Relaxed crystal structures

BaPdGa3 (Cmcm), relaxed in r2SCAN:
{"group": "Cmcm", "cell": {"a": 6.582, "b": 10.667, "c": 6.184}, "sites": [["Ba", "4c", 0, 0.2374, 0.25], ["Pd", "4c", 0, 0.8975, 0.25], ["Ga", "4c", 0, 0.6511, 0.25], ["Ga", "8e", 0.2718, 0, 0]]}

SrPtGa3 (Cmcm), relaxed in r2SCAN:
{"group": "Cmcm", "cell": {"a": 6.349, "b": 10.452, "c": 6.066}, "sites": [["Sr", "4c", 0, 0.239, 0.25], ["Pt", "4c", 0, 0.8931, 0.25], ["Ga", "4c", 0, 0.6552, 0.25], ["Ga", "8e", 0.2701, 0, 0]]}

BaGa3Al (I-4m2), relaxed in r2SCAN:
{"group": "I-4m2", "cell": {"a": 4.526, "c": 10.936}, "sites": [["Ba", "2a", 0, 0, 0], ["Al", "2c", 0, 0.5, 0.25], ["Ga", "2d", 0, 0.5, 0.75], ["Ga", "4e", 0, 0, 0.3803]]}

CaPdGa3 (Cmcm), relaxed in r2SCAN:
{"group": "Cmcm", "cell": {"a": 6.388, "b": 10.224, "c": 5.814}, "sites": [["Ca", "4c", 0, 0.2319, 0.25], ["Pd", "4c", 0, 0.9063, 0.25], ["Ga", "4c", 0, 0.6663, 0.25], ["Ga", "8e", 0.2867, 0, 0]]}

LiCaGa3 (R-3m), relaxed in r2SCAN:
{"group": "R-3m", "cell": {"a": 4.404, "c": 33.14}, "sites": [["Ca", "6c", 0, 0, 0.0561], ["Li", "6c", 0, 0, 0.151], ["Ga", "6c", 0, 0, 0.3242], ["Ga", "6c", 0, 0, 0.2318], ["Ga", "6c", 0, 0, 0.4581]]}

LiSrGa3 (R-3m), relaxed in r2SCAN:
{"group": "R-3m", "cell": {"a": 4.307, "c": 40.275}, "sites": [["Sr", "6c", 0, 0, 0.059], ["Li", "6c", 0, 0, 0.1513], ["Ga", "6c", 0, 0, 0.3321], ["Ga", "6c", 0, 0, 0.2199], ["Ga", "6c", 0, 0, 0.4589]]}

LaRhGa3 (Cmcm), relaxed in r2SCAN:
{"group": "Cmcm", "cell": {"a": 6.419, "b": 10.323, "c": 5.87}, "sites": [["La", "4c", 0, 0.2326, 0.25], ["Rh", "4c", 0, 0.9018, 0.25], ["Ga", "4c", 0, 0.664, 0.25], ["Ga", "8e", 0.2769, 0, 0]]}

KGa3Sn (I4mm), relaxed in r2SCAN:
{"group": "I4mm", "cell": {"a": 4.644, "c": 11.169}, "sites": [["K", "2a", 0, 0, 0], ["Sn", "2a", 0, 0, 0.3807], ["Ga", "2a", 0, 0, 0.6247], ["Ga", "4b", 0, 0.5, 0.2384]]}

KGa3Ge (I4mm), relaxed in r2SCAN:
{"group": "I4mm", "cell": {"a": 4.512, "c": 10.642}, "sites": [["K", "2a", 0, 0, 0], ["Ge", "2a", 0, 0, 0.3825], ["Ga", "2a", 0, 0, 0.6219], ["Ga", "4b", 0, 0.5, 0.2485]]}

SrNiGa3 (Cmcm), relaxed in r2SCAN:
{"group": "Cmcm", "cell": {"a": 6.255, "b": 10.169, "c": 5.953}, "sites": [["Sr", "4c", 0, 0.241, 0.25], ["Ni", "4c", 0, 0.8991, 0.25], ["Ga", "4c", 0, 0.6624, 0.25], ["Ga", "8e", 0.2616, 0, 0]]}

BaInGa3 (I-4m2), relaxed in r2SCAN:
{"group": "I-4m2", "cell": {"a": 4.676, "c": 11.064}, "sites": [["Ba", "2a", 0, 0, 0], ["In", "2c", 0, 0.5, 0.25], ["Ga", "2d", 0, 0.5, 0.75], ["Ga", "4e", 0, 0, 0.3841]]}
